Relaxed point defects in Ba2InTaO6 (Fm-3m)

Each is one defect in a periodic cell, named by the atoms that it adds and removes. Nearby atoms may have rearranged, and its site needn't be the most stable one. Unless it was free, the lattice is the bulk crystal's, which may come from another functional.

O in place of one In atom (Ba12In5O37Ta6, charge +1), loosely relaxed in r2SCAN:
60
Lattice="8.3048 4.1524 -4.1524 4.1524 -8.3048 -4.1524 -4.1524 -4.1524 -8.3048" pbc="T T T"
Ba 6.396 -6.37 -14.673
In 4.142 -8.402 -12.482
Ta 4.19 -4.343 -12.466
O 4.335 -1.771 -12.502
O 6.281 -8.351 -12.445
O 2.005 -8.224 -12.42
O 8.246 -6.303 -12.426
O 4.149 -6.182 -12.428
In 8.286 -4.152 -12.445
O 6.112 -4.079 -12.421
O -0.05 -8.24 -10.451
O 4.131 -4.015 -10.511
Ba 2.181 -1.941 -10.464
Ba 1.968 -10.442 -10.408
Ba 2.056 -6.299 -10.389
O 4.169 -8.33 -10.348
Ba 6.286 -6.254 -10.337
O 8.287 -4.157 -10.292
Ba 6.255 -2.094 -10.306
O -0.061 -4.18 -10.239
O 4.228 -0.048 -10.163
O -3.715 -4.574 -8.489
O 2.143 -8.303 -8.374
Ta 4.155 -8.337 -8.377
O 4.106 -6.305 -8.392
O -2.372 -4.306 -8.352
O -0.038 -6.12 -8.29
Ta 0.195 -4.185 -8.292
Ta 8.3 -4.164 -8.286
O 10.19 -4.183 -8.271
O 2.033 -4.122 -8.265
In 4.197 -4.148 -8.313
O 6.279 -4.148 -8.319
O -0.179 -2.254 -8.317
O 8.276 -2.139 -8.278
Ta 4.156 0.005 -8.26
In 8.296 0.002 -8.299
O 8.24 -6.152 -8.249
O 4.143 -1.997 -8.217
O 6.145 0.023 -8.188
O 4.067 -8.246 -6.419
O -0.159 -4.153 -6.36
O 8.245 -4.142 -6.284
Ba 6.146 -6.264 -6.218
O 4.164 -4.121 -6.15
Ba 6.193 -2.091 -6.247
Ba 2.142 -2.048 -6.184
O 4.118 0.037 -6.247
Ba 6.243 2.148 -6.205
Ba 2.186 -6.367 -6.077
O 8.341 0.093 -6.091
O 2.143 -4.104 -4.194
Ta 4.169 -4.146 -4.163
O -0.008 -1.997 -4.182
O 1.97 0.008 -4.154
O 4.192 -6.024 -4.14
O 4.18 -2.085 -4.141
In 4.179 0.031 -4.115
O 6.393 0.165 -4.148
Ba 2.115 -2.116 -2.165

O in place of one In atom (Ba12In5O37Ta6, charge -1), loosely relaxed in r2SCAN:
60
Lattice="8.3048 4.1524 -4.1524 4.1524 -8.3048 -4.1524 -4.1524 -4.1524 -8.3048" pbc="T T T"
Ba 6.414 -6.339 -14.618
O 4.201 -6.122 -12.603
In 4.139 -8.345 -12.497
O 6.312 -8.309 -12.504
Ta 4.131 -4.238 -12.482
O 2.001 -8.255 -12.424
In 8.289 -4.138 -12.45
O 6.103 -3.985 -12.368
O 8.265 -6.277 -12.33
O 3.927 -2.015 -12.1
Ba 2.003 -10.446 -10.486
O -0.078 -8.304 -10.457
O 4.093 -4.175 -10.506
Ba 6.116 -1.91 -10.454
O 4.219 -8.191 -10.412
Ba 2.043 -6.253 -10.367
Ba 6.211 -6.284 -10.39
O 0.09 -4.119 -10.295
O 8.505 -4.11 -10.246
Ba 2.018 -2.145 -10.246
O 4.305 0.134 -10.147
O 2.143 -8.31 -8.459
Ta 4.129 -8.327 -8.388
O 4.183 -6.286 -8.365
O 8.238 -6.14 -8.358
O -1.884 -4.221 -8.363
O 6.314 -4.07 -8.428
O 0.077 -6.174 -8.337
Ta 0 -4.196 -8.271
In 4.135 -4.162 -8.312
Ta 8.19 -4.191 -8.307
O 4.149 -1.998 -8.321
Ta 4.15 -0.009 -8.293
O 2.032 -4.167 -8.234
O 0.009 -2.186 -8.239
O 8.485 -2.217 -8.204
O 6.185 -0.056 -8.156
O 10.443 -4.397 -7.955
O 4.141 -8.292 -6.521
O -0.028 -4.249 -6.289
O 8.263 -4.221 -6.336
O 4.119 -0.021 -6.269
Ba 6.209 2.06 -6.334
Ba 2.177 -6.286 -6.191
O 4.236 -4.067 -6.162
Ba 2.077 -2.08 -6.222
Ba 6.171 -2.084 -6.22
Ba 6.065 -6.411 -6.088
O 8.378 0.222 -6.115
O 7.525 3.375 -4.434
O -0.038 -2.003 -4.318
O 4.116 -6.022 -4.2
O 2.152 -4.065 -4.22
O 1.991 -0.02 -4.204
O 6.328 -0.012 -4.239
In 0.024 -4.17 -4.147
Ta 4.137 -4.132 -4.146
O 4.174 -2.108 -4.101
In 4.143 0.01 -4.142
Ba 2.036 -1.977 -2.058

O in place of one In atom (Ba12In5O37Ta6, charge -3), loosely relaxed in r2SCAN:
60
Lattice="8.3048 4.1524 -4.1524 4.1524 -8.3048 -4.1524 -4.1524 -4.1524 -8.3048" pbc="T T T"
Ba 6.305 -6.265 -14.602
In 4.129 -8.274 -12.463
O 6.307 -8.248 -12.522
O 8.351 -6.28 -12.529
Ta 4.16 -4.145 -12.473
O 1.97 -8.219 -12.357
O 4.154 -6.128 -12.438
O 6.181 -4.376 -12.375
O 4.872 -2.212 -12.448
Ba 1.973 -10.472 -10.506
O -0.12 -8.152 -10.467
O 4.059 -4.037 -10.493
O 4.233 -8.3 -10.358
Ba 2.067 -6.187 -10.395
Ba 6.214 -6.209 -10.377
O 0.131 -4.161 -10.304
O 8.356 -4.143 -10.294
Ba 2.07 -1.962 -10.338
Ba 6.25 -1.994 -10.309
O 4.245 -0.07 -10.193
O 2.124 -8.311 -8.456
O 4.106 -6.285 -8.404
O -1.86 -4.056 -8.408
O 6.245 -4.136 -8.413
In -0.035 -8.27 -8.322
Ta 4.112 -8.284 -8.335
Ta 0.01 -4.137 -8.295
In 4.141 -4.124 -8.308
Ta 8.285 -4.138 -8.278
O 0.05 -2.116 -8.33
O 8.219 -2.114 -8.293
Ta 4.151 0.033 -8.316
O 0.031 -6.126 -8.246
O 8.29 -6.12 -8.248
O 2.042 -4.106 -8.219
O 10.15 -4.039 -8.184
O 4.148 -1.958 -8.169
O 6.157 0.039 -8.179
O 4.039 -8.267 -6.445
O -0.057 -4.099 -6.297
O 8.12 -4.12 -6.287
O 4.059 0.131 -6.284
Ba 6.184 2.174 -6.323
Ba 6.208 -2.058 -6.216
Ba 2.059 -2.043 -6.24
Ba 2.17 -6.312 -6.108
Ba 6.108 -6.308 -6.142
O 4.235 -4.163 -6.142
O 8.404 0.06 -6.141
O 2.132 -4.124 -4.244
Ta 4.133 -4.117 -4.15
O 4.062 -2.093 -4.229
O 0.004 -1.973 -4.195
O 6.284 -0.22 -4.242
In 4.17 0.041 -4.162
O 7.592 1.944 -4.214
O 4.144 -6.01 -4.083
In -0.001 -4.119 -4.14
O 1.976 0.059 -4.105
Ba 2.08 -1.938 -2.143

O in place of one In atom (Ba12In5O37Ta6, charge -2, atomic moments summing to 0.9 μB), loosely relaxed in r2SCAN:
60
Lattice="8.3048 4.1524 -4.1524 4.1524 -8.3048 -4.1524 -4.1524 -4.1524 -8.3048" pbc="T T T"
Ba 6.334 -6.17 -14.456
In 4.153 -8.339 -12.489
O 6.332 -8.331 -12.522
Ta 4.18 -4.188 -12.457
O 4.301 -2.325 -12.504
O 1.995 -8.267 -12.358
O 8.339 -6.308 -12.437
O 4.193 -6.224 -12.444
O 6.202 -4.248 -12.308
Ba 1.995 -10.48 -10.483
O 4.046 -4.17 -10.465
Ba 6.122 -1.944 -10.53
O 4.275 -8.367 -10.357
O -0.118 -8.205 -10.444
Ba 2.077 -6.251 -10.398
Ba 6.203 -6.31 -10.415
Ba 2.158 -2.052 -10.405
O 0.173 -4.175 -10.304
O 8.517 -4.194 -10.256
O 4.255 -0.022 -10.178
O 2.158 -8.359 -8.498
O 11.211 -4.567 -8.479
O 6.238 -4.219 -8.49
O 4.123 -6.323 -8.396
O -1.864 -4.181 -8.404
O 0.037 -2.163 -8.37
O 8.214 -2.188 -8.361
In 0.031 -8.301 -8.278
Ta 4.132 -8.333 -8.343
O 8.444 -6.094 -8.271
Ta 0.028 -4.16 -8.307
In 4.121 -4.171 -8.305
Ta 8.108 -4.156 -8.325
Ta 4.177 -0.012 -8.3
In 8.318 -0.028 -8.315
O 0.086 -6.16 -8.249
O 2.042 -4.132 -8.186
O 4.196 -2.01 -8.238
O 6.176 -0.013 -8.174
O 10.211 -3.763 -8.048
O 4.048 -8.273 -6.455
O 8.152 -4.146 -6.355
O -0.059 -4.121 -6.311
O 4.08 0.045 -6.26
Ba 6.294 2.035 -6.264
Ba 2.159 -6.259 -6.182
Ba 2.085 -2.072 -6.221
Ba 6.212 -2.058 -6.182
O 8.441 -0.105 -6.159
Ba 6.067 -6.38 -6.084
O 4.277 -4.163 -6.148
O 2.152 -4.139 -4.263
O 6.347 -0.035 -4.253
O 4.146 -2.108 -4.187
O 0.039 -2.02 -4.156
O 4.165 -6.027 -4.093
Ta 4.141 -4.141 -4.132
O 2.004 0.05 -4.08
In 4.165 0.023 -4.135
Ba 1.999 -1.994 -2.015

O in place of one In atom (Ba12In5O37Ta6, charge -4, atomic moments summing to 0.9 μB), loosely relaxed in r2SCAN:
60
Lattice="8.3048 4.1524 -4.1524 4.1524 -8.3048 -4.1524 -4.1524 -4.1524 -8.3048" pbc="T T T"
Ba 6.274 -6.244 -14.58
In 4.132 -8.256 -12.462
O 6.319 -8.234 -12.503
O 8.394 -6.271 -12.525
O 4.139 -6.159 -12.45
Ta 4.166 -4.068 -12.473
O 1.959 -8.235 -12.359
O 6.196 -4.556 -12.411
O 5.184 -2.393 -12.443
Ba 1.967 -10.456 -10.506
O -0.124 -8.145 -10.47
O 4.076 -4.093 -10.469
Ba 2.089 -6.171 -10.416
Ba 6.189 -6.201 -10.383
O 4.225 -8.301 -10.348
O 0.134 -4.138 -10.302
O 8.346 -4.123 -10.302
Ba 6.235 -1.963 -10.277
Ba 2.096 -1.935 -10.335
O 4.243 -0.04 -10.188
O 2.116 -8.286 -8.457
O 4.097 -6.274 -8.385
O 6.244 -4.132 -8.398
O -1.859 -4.009 -8.411
In -0.065 -8.252 -8.322
Ta 4.106 -8.267 -8.333
O 0.046 -6.104 -8.252
O 8.27 -6.115 -8.266
Ta 0.007 -4.123 -8.298
In 4.141 -4.11 -8.31
Ta 8.288 -4.138 -8.288
O 0.058 -2.095 -8.314
O 8.229 -2.113 -8.293
Ta 4.159 0.06 -8.306
O 2.04 -4.086 -8.198
O 10.148 -4.025 -8.196
O 4.151 -1.944 -8.181
O 6.163 0.04 -8.175
O 4.036 -8.25 -6.442
O -0.063 -4.086 -6.295
O 8.129 -4.139 -6.295
O 4.061 0.132 -6.28
Ba 6.198 2.209 -6.33
Ba 6.118 -6.288 -6.152
Ba 6.235 -2.054 -6.211
Ba 2.059 -2.028 -6.238
O 8.4 0.014 -6.162
Ba 2.155 -6.299 -6.107
O 4.235 -4.156 -6.145
O 2.122 -4.122 -4.263
O 4.032 -2.094 -4.233
O -0.002 -1.961 -4.195
O 6.269 -0.351 -4.227
In 4.195 0.049 -4.163
O 7.342 1.791 -4.207
O 4.126 -6.005 -4.091
In -0.004 -4.113 -4.138
Ta 4.123 -4.11 -4.149
O 1.972 0.081 -4.109
Ba 2.058 -1.905 -2.157

Ba in place of one O atom (Ba13In6O35Ta6, charge +4), loosely relaxed in r2SCAN:
60
Lattice="8.3048 4.1524 -4.1524 4.1524 -8.3048 -4.1524 -4.1524 -4.1524 -8.3048" pbc="T T T"
Ba 6.143 -6.158 -14.486
O 6.323 -8.367 -12.523
In 4.182 -8.282 -12.451
O 8.182 -6.278 -12.512
O 4.307 -6.068 -12.45
O 6.126 -3.695 -12.491
O 2.037 -8.228 -12.448
Ta 4.135 -4.101 -12.446
O 3.913 -2.068 -12.439
O -0.033 -8.311 -10.511
Ba 2.128 -6.288 -10.437
Ba 6.238 -6.254 -10.387
O 4.192 -4.14 -10.445
Ba 2.149 -2.002 -10.403
O 4.306 -0.051 -10.395
Ba 2.067 -10.297 -10.282
O 4.155 -8.274 -10.273
O 8.191 -4.162 -10.262
O -0.193 -4.187 -10.171
Ba 6.158 -2.3 -9.836
Ba -2.155 -5.235 -8.353
In 8.24 -0.056 -8.378
In -0.021 -8.257 -8.299
Ta 4.159 -8.31 -8.297
O 0.269 -6.073 -8.348
In 4.218 -4.221 -8.263
Ta 0.389 -4.041 -8.315
In 12.055 -3.972 -8.296
O 2.184 -3.91 -8.288
O 10.126 -3.935 -8.341
O -0.125 -2.193 -8.276
Ta 4.154 0.047 -8.294
O 6.119 0.08 -8.303
O 2.179 -8.389 -8.213
O 4.072 -6.357 -8.245
O 8.392 -6.165 -8.247
O 6.285 -4.302 -8.211
Ta 8.24 -4.214 -8.247
O 8.137 -2.178 -8.219
O 4.192 -1.966 -8.225
O -0.256 -4.247 -6.477
Ba 6.25 -6.214 -6.276
O 8.301 -4.183 -6.281
O 4.14 0.067 -6.327
Ba 6.204 2.051 -6.258
O 4.343 -8.406 -6.211
Ba 2.013 -6.258 -6.247
Ba 2.187 -1.95 -6.241
O 4.189 -4.206 -6.148
Ba 6.243 -2.025 -6.143
O 8.293 0.033 -6.142
O 2.164 -4.33 -4.29
O 0.028 -2.034 -4.256
O 4.419 -6.182 -4.168
Ta 4.248 -4.209 -4.211
O 4.146 -2.19 -4.228
O 2.006 0.003 -4.17
O 6.309 -0.063 -4.078
In 4.166 0.003 -4.125
Ba 2.055 -2.382 -2.697

Ba in place of one O atom (Ba13In6O35Ta6, charge -2), loosely relaxed in r2SCAN:
60
Lattice="8.3048 4.1524 -4.1524 4.1524 -8.3048 -4.1524 -4.1524 -4.1524 -8.3048" pbc="T T T"
Ba 6.215 -6.224 -14.53
O 8.359 -6.293 -12.562
In 0.149 -12.299 -12.488
O 1.968 -8.304 -12.492
In 4.125 -8.341 -12.46
O 6.152 -4.693 -12.47
Ta 4.154 -4.179 -12.453
O 3.582 -2.246 -12.479
O 6.297 -8.329 -12.381
O 4.039 -6.234 -12.392
Ba 6.09 -2.105 -12.442
O -0.031 -8.047 -10.517
Ba 2.082 -10.403 -10.359
O 4.102 -8.401 -10.355
Ba 2.063 -6.156 -10.404
Ba 6.202 -6.168 -10.365
O 0.124 -4.141 -10.396
O 4.241 -4.042 -10.445
Ba 2.101 -2.11 -10.355
O 8.292 -4.098 -10.251
O 4.128 -0.128 -10.158
Ba 6.301 -1.967 -9.609
O 4.071 -6.262 -8.503
O 2.125 -8.365 -8.408
Ta 4.071 -8.216 -8.387
In -0.001 -8.31 -8.326
O 0.389 -6.119 -8.262
O 8.403 -6.096 -8.268
Ta -0.137 -4.214 -8.329
Ta 8.419 -4.153 -8.269
In 4.129 -4.131 -8.289
O 2.019 -3.991 -8.3
O 10.338 -4.035 -8.322
O -0.263 -2.214 -8.343
O 6.353 -4.178 -8.205
O 8.358 -2.131 -8.173
Ta 4.108 0.076 -8.236
O 6.159 0.102 -8.159
O 4.213 -1.947 -8.049
O 4.023 -8.109 -6.457
Ba 1.996 -2.119 -6.353
Ba 6.26 -6.214 -6.302
O 8.376 -4.172 -6.284
O 4.128 0.232 -6.281
Ba 2.053 -6.144 -6.222
O 4.183 -4.345 -6.157
O 0.081 -4.076 -6.227
Ba 6.277 2.146 -6.246
Ba 6.29 -2.066 -6.106
O 8.343 -0.03 -6.135
O 4.133 -2.131 -4.45
O 1.955 0.18 -4.267
O 2.169 -4.091 -4.216
Ta 4.173 -4.146 -4.185
O 6.29 -0.232 -4.168
In 4.228 0.086 -4.214
In 0.044 -4.073 -4.101
O 0.024 -1.922 -4.134
O 4.032 -6.04 -3.94
Ba 2.254 -1.83 -2.795

Ba in place of one O atom (Ba13In6O35Ta6, charge +3, atomic moments summing to 0.7 μB), loosely relaxed in r2SCAN:
60
Lattice="8.3048 4.1524 -4.1524 4.1524 -8.3048 -4.1524 -4.1524 -4.1524 -8.3048" pbc="T T T"
Ba 6.179 -6.128 -14.502
In 4.167 -8.276 -12.468
O 6.324 -8.338 -12.488
O 8.233 -6.275 -12.518
O 4.214 -6.112 -12.465
O 1.983 -8.282 -12.436
Ta 4.116 -4.141 -12.43
O 6.137 -3.991 -12.406
O 3.945 -2.163 -12.441
O -0.116 -8.172 -10.5
Ba 2.101 -6.285 -10.453
Ba 2.05 -10.344 -10.362
Ba 6.235 -6.194 -10.399
O 4.164 -4.148 -10.419
Ba 2.193 -1.966 -10.411
O 4.147 -8.228 -10.34
O 8.284 -4.146 -10.252
O 4.251 -0.106 -10.259
O -0.264 -4.234 -10.131
Ba 6.127 -2.247 -9.695
Ta 4.106 -8.274 -8.367
In 8.241 -0.035 -8.386
O 2.157 -8.423 -8.323
In 0.038 -8.282 -8.304
O 4.013 -6.327 -8.278
O 0.496 -6.074 -8.298
Ba -1.972 -5.638 -8.345
O 10.268 -4.062 -8.275
Ta 0.383 -4.029 -8.307
In 12.29 -3.99 -8.295
O 2.176 -3.828 -8.28
O -0.087 -2.166 -8.295
Ta 4.143 0.073 -8.269
O 8.413 -6.162 -8.21
O 6.334 -4.31 -8.213
In 4.22 -4.217 -8.246
Ta 8.331 -4.205 -8.244
O 8.244 -2.176 -8.23
O 6.137 0.056 -8.241
O 4.202 -1.971 -8.122
O -0.355 -4.267 -6.519
O 4.204 -8.424 -6.371
O 8.313 -4.16 -6.279
Ba 2.172 -1.904 -6.279
O 4.133 0.123 -6.296
Ba 2.075 -6.286 -6.18
Ba 6.234 -6.23 -6.249
Ba 6.255 2.07 -6.239
O 4.216 -4.221 -6.145
Ba 6.244 -2.032 -6.121
O 8.309 0.035 -6.134
O 2.094 -4.194 -4.393
O -0.014 -2.019 -4.385
O 4.124 -2.123 -4.265
Ta 4.191 -4.147 -4.202
O 1.979 0.065 -4.215
O 4.079 -6.062 -4.058
O 6.29 -0.089 -4.063
In 4.156 0.038 -4.137
Ba 1.956 -2.239 -2.843

Ba in place of one O atom (Ba13In6O35Ta6, charge -1, atomic moments summing to 0.7 μB), loosely relaxed in r2SCAN:
60
Lattice="8.3048 4.1524 -4.1524 4.1524 -8.3048 -4.1524 -4.1524 -4.1524 -8.3048" pbc="T T T"
Ba 6.215 -6.211 -14.527
O 8.364 -6.3 -12.566
O 1.961 -8.306 -12.467
In 4.134 -8.326 -12.471
O 6.315 -8.317 -12.455
O 6.173 -4.631 -12.488
Ta 4.148 -4.171 -12.467
O 3.588 -2.244 -12.533
O 4.049 -6.213 -12.404
Ba 6.08 -2.062 -12.287
O -0.07 -8.078 -10.515
O 4.275 -3.994 -10.457
Ba 2.073 -10.412 -10.381
O 4.152 -8.383 -10.374
Ba 2.053 -6.189 -10.412
Ba 6.208 -6.171 -10.382
O 0.049 -4.133 -10.377
Ba 2.14 -2.081 -10.386
O 8.298 -4.084 -10.247
O 4.266 -0.189 -10.163
Ba 6.276 -2.028 -9.472
O 2.128 -8.368 -8.469
O 4.084 -6.266 -8.518
Ta 4.077 -8.223 -8.407
O -0.217 -2.193 -8.352
In 0.007 -8.304 -8.333
O 0.373 -6.117 -8.291
O 8.407 -6.106 -8.275
Ta -0.032 -4.157 -8.345
Ta 8.427 -4.17 -8.259
In 4.133 -4.15 -8.287
O 10.342 -4.054 -8.299
O 2.026 -4.006 -8.308
O 6.354 -4.204 -8.185
O 8.383 -2.13 -8.159
Ta 4.114 0.075 -8.243
O 6.174 0.079 -8.103
O 4.186 -1.964 -8.024
O 3.972 -8.111 -6.483
Ba 6.252 -6.203 -6.299
O 8.365 -4.172 -6.286
O -0.005 -4.104 -6.266
Ba 2.024 -2.082 -6.336
O 4.1 0.199 -6.283
Ba 6.257 2.142 -6.272
Ba 2.045 -6.154 -6.226
O 4.185 -4.312 -6.154
Ba 6.268 -2.072 -6.072
O 8.41 0.027 -6.134
O 4.113 -2.118 -4.376
In 4.265 -8.139 -4.255
O 2.152 -4.055 -4.259
Ta 4.16 -4.143 -4.183
O 0.019 -1.929 -4.167
O 6.287 -0.224 -4.151
O 1.965 0.139 -4.22
In 4.207 0.074 -4.204
In 0.036 -4.078 -4.117
O 3.99 -6.036 -3.969
Ba 2.171 -1.903 -2.726

Ba in place of one O atom (Ba13In6O35Ta6, charge -3, atomic moments summing to 0.7 μB), loosely relaxed in r2SCAN:
60
Lattice="8.3048 4.1524 -4.1524 4.1524 -8.3048 -4.1524 -4.1524 -4.1524 -8.3048" pbc="T T T"
Ba 6.23 -6.251 -14.525
O 8.382 -6.272 -12.553
In 0.173 -12.331 -12.481
O 1.978 -8.325 -12.515
In 4.134 -8.346 -12.465
O 6.14 -4.717 -12.473
Ta 4.152 -4.188 -12.457
O 3.57 -2.271 -12.468
O 6.275 -8.347 -12.363
O 4.025 -6.244 -12.399
Ba 6.102 -2.135 -12.388
O 0.011 -8.09 -10.531
O 4.23 -4.064 -10.452
Ba 2.078 -10.383 -10.353
O 4.092 -8.412 -10.351
Ba 2.075 -6.163 -10.413
Ba 6.22 -6.19 -10.379
O 0.143 -4.143 -10.4
Ba 2.096 -2.09 -10.352
O 8.332 -4.132 -10.264
O 4.035 -0.036 -10.176
Ba 6.178 -1.839 -9.618
O 4.088 -6.261 -8.527
O 2.132 -8.366 -8.408
Ta 4.081 -8.219 -8.374
O -0.266 -2.217 -8.357
In -0.007 -8.304 -8.328
O 0.425 -6.111 -8.284
O 8.389 -6.093 -8.257
Ta -0.123 -4.216 -8.327
In 4.131 -4.135 -8.299
Ta 8.4 -4.135 -8.293
O 2.026 -3.984 -8.301
O 10.333 -4.032 -8.318
O 6.347 -4.147 -8.242
O 8.35 -2.124 -8.216
Ta 4.12 0.072 -8.235
O 6.188 0.167 -8.089
O 4.155 -1.972 -8.014
O 3.999 -8.052 -6.452
Ba 2.008 -2.111 -6.352
Ba 6.268 -6.21 -6.319
O 8.363 -4.155 -6.296
O 4.119 0.228 -6.261
Ba 2.041 -6.138 -6.223
O 4.191 -4.36 -6.168
O 0.076 -4.053 -6.223
Ba 6.269 2.152 -6.229
Ba 6.286 -2.075 -6.113
O 8.368 -0.04 -6.137
O 4.144 -2.147 -4.444
Ta 4.182 -4.16 -4.199
O 2.177 -4.105 -4.219
O 6.289 -0.256 -4.186
In 4.229 0.083 -4.208
O 1.958 0.164 -4.237
In 0.05 -4.071 -4.098
O 0.042 -1.914 -4.102
O 4.041 -6.059 -3.972
Ba 2.281 -1.863 -2.746

Ba in place of one In atom (Ba13In5O36Ta6, charge -1), loosely relaxed in r2SCAN:
60
Lattice="8.3048 4.1524 -4.1524 4.1524 -8.3048 -4.1524 -4.1524 -4.1524 -8.3048" pbc="T T T"
Ba 6.241 -6.172 -14.504
O 6.351 -8.256 -12.639
In 4.148 -8.329 -12.51
Ta 4.18 -4.233 -12.456
O 4.524 -2.38 -12.521
O 8.403 -6.315 -12.439
O 4.114 -6.218 -12.444
O 1.966 -8.297 -12.293
O 6.205 -4.396 -12.303
O -0.182 -8.17 -10.456
O 4.031 -4.153 -10.474
Ba 2.087 -10.373 -10.411
O 4.307 -8.358 -10.387
Ba 6.224 -6.266 -10.379
Ba 2.091 -6.228 -10.406
Ba 6.261 -2.126 -10.378
O 0.249 -4.185 -10.305
O 8.518 -4.174 -10.259
Ba 2.079 -2.151 -10.309
O 4.565 -0.053 -10.102
O 2.129 -8.294 -8.642
O -1.826 -4.037 -8.586
O 6.246 -4.117 -8.481
Ta 4.125 -8.305 -8.401
O 4.176 -6.31 -8.428
O 8.298 -2.16 -8.355
In 0.019 -8.313 -8.299
O 8.179 -6.146 -8.277
Ta 0.034 -4.156 -8.31
In 4.151 -4.155 -8.308
Ta 8.229 -4.152 -8.272
Ba 12.349 -4.206 -8.322
O 0.137 -2.158 -8.342
Ta 4.173 -0.007 -8.254
In 8.294 0 -8.296
O -0.008 -6.148 -8.241
O 2.042 -4.193 -8.167
O 4.11 -1.995 -8.216
O 6.18 -0.027 -7.99
O 10.038 -4.216 -7.759
O 3.769 -8.213 -6.543
Ba 6.168 -6.212 -6.256
O -0.125 -4.131 -6.322
O 7.879 -4.15 -6.29
O 4.018 0.048 -6.252
Ba 6.204 2.041 -6.275
Ba 2.05 -6.153 -6.235
Ba 2.085 -2.059 -6.228
Ba 6.202 -2.056 -6.198
O 4.258 -4.143 -6.137
O 8.469 -0.11 -6.146
O 2.135 -4.028 -4.281
O 6.357 0.101 -4.28
O 4.192 -2.07 -4.181
O -0.058 -1.996 -4.168
O 4.074 -5.957 -4.067
Ta 4.152 -4.067 -4.142
In 4.152 0.04 -4.127
O 1.954 -0.036 -4.007
Ba 2.096 -2.077 -2.114

Ta in place of one O atom (Ba12In6O35Ta7, charge +1, atomic moments summing to 1.5 μB), loosely relaxed in r2SCAN:
60
Lattice="8.3048 4.1524 -4.1524 4.1524 -8.3048 -4.1524 -4.1524 -4.1524 -8.3048" pbc="T T T"
Ba 6.219 -6.178 -14.52
O 6.401 -8.25 -12.653
In 4.183 -8.26 -12.491
O 8.455 -6.335 -12.515
O 4.061 -6.145 -12.467
Ta 4.233 -4.146 -12.468
O 1.938 -8.375 -12.422
O 6.191 -4.469 -12.315
O 4.695 -2.245 -12.33
O -0.161 -8.225 -10.505
Ba 2.095 -6.21 -10.465
Ba 2.033 -10.217 -10.391
O 4.221 -8.308 -10.377
Ba 6.254 -6.315 -10.385
O 4.072 -4.193 -10.42
O 0.119 -4.125 -10.388
Ba 2.258 -2.033 -10.438
O 8.373 -4.195 -10.251
O 4.698 -0.15 -10.224
Ba 6.185 -2.614 -9.869
O 2.072 -8.124 -8.55
Ta 0.096 -3.975 -8.499
Ta 4.095 -8.279 -8.387
O 4.215 -6.324 -8.382
O 0.105 -2.083 -8.391
In -0.048 -8.263 -8.323
O 8.32 -6.177 -8.273
O -0.404 -6.064 -8.295
O 8.367 -2.217 -8.294
O 4.088 -2.052 -8.258
Ta 4.236 -0.004 -8.324
O 6.357 -4.303 -8.179
O 10.359 -4.277 -8.187
In 4.081 -4.234 -8.238
Ta 8.413 -4.235 -8.234
O 1.982 -4.356 -8.087
O 6.191 -0.143 -7.994
Ta -2.094 -4.908 -7.561
O 3.768 -8.263 -6.485
O -0.41 -4.15 -6.409
Ba 1.911 -6.202 -6.263
Ba 6.213 -6.18 -6.29
O 8.309 -4.16 -6.294
Ba 2.093 -2.009 -6.264
O 4.052 0.018 -6.326
Ba 6.22 2.056 -6.293
Ba 6.257 -2.085 -6.158
O 4.229 -4.135 -6.145
O 8.462 0.03 -6.135
In 4.088 -8.029 -4.441
O 2.073 -3.928 -4.356
O 3.777 -5.988 -4.167
In -0.048 -4.147 -4.209
Ta 4.095 -4.085 -4.191
O 4.21 -2.095 -4.197
O -0.156 -1.964 -4.22
In 4.184 0.021 -4.212
O 6.4 0.178 -4.233
O 1.937 -0.038 -4.084
Ba 2.037 -2.08 -2.253

Ta in place of one O atom (Ba12In6O35Ta7, charge +3), loosely relaxed in r2SCAN:
60
Lattice="8.3048 4.1524 -4.1524 4.1524 -8.3048 -4.1524 -4.1524 -4.1524 -8.3048" pbc="T T T"
In 8.172 -8.073 -16.263
Ba 6.15 -6.224 -14.464
O 4.718 -2.196 -12.55
O 2.04 -8.384 -12.518
O 6.155 -4.423 -12.521
In 4.188 -8.241 -12.433
O 8.408 -6.298 -12.358
O 4.016 -6.12 -12.434
Ta 4.201 -4.171 -12.436
In 8.272 -4.128 -12.438
O 6.283 -8.213 -12.167
O 0.065 -8.319 -10.494
O 4.242 -4.109 -10.457
Ba 2.083 -6.255 -10.412
Ba 2.043 -10.312 -10.254
O 4.002 -8.285 -10.267
Ba 6.274 -6.187 -10.337
O 8.26 -4.087 -10.282
Ba 2.097 -2.035 -10.348
O -0.494 -4.191 -10.178
Ba 6.186 -2.156 -10.15
O 3.79 0.052 -10.098
Ta -2.224 -4.964 -9.079
O 1.972 -4.408 -8.491
Ta 4.219 -8.303 -8.362
O 10.321 -4.227 -8.396
O 6.089 -0.074 -8.398
O 8.266 -6.132 -8.254
O -0.638 -6.029 -8.337
In 4.154 -4.166 -8.317
Ta 8.327 -4.144 -8.297
O 8.35 -2.17 -8.275
O 0.077 -2.098 -8.286
O 4.037 -1.995 -8.254
In 8.203 -0.053 -8.335
O 4.246 -6.346 -8.2
O 6.338 -4.103 -8.24
Ta 0.112 -3.964 -8.178
Ta 4.118 0.037 -8.173
O 2.196 -8.21 -8.118
Ba 6.284 -6.04 -6.318
O -0.031 -4.141 -6.312
O 8.419 -4.137 -6.295
Ba 2.088 -6.232 -6.192
O 4.191 -4.103 -6.188
Ba 2.165 -2.035 -6.23
Ba 6.241 -2.037 -6.225
O 4.296 -0.003 -6.224
Ba 6.241 2.09 -6.197
O 8.211 -0.015 -6.147
O 2.141 -4.224 -4.378
O 2.011 -0.087 -4.41
O 4.019 -6.057 -4.215
Ta 4.273 -4.17 -4.247
O -0.09 -2.002 -4.15
O 4.232 -2.162 -4.148
In 4.15 0.018 -4.086
O 6.357 0.202 -4.003
Ba 2.065 -2.654 -2.644
O 0.686 -0.143 -2.128
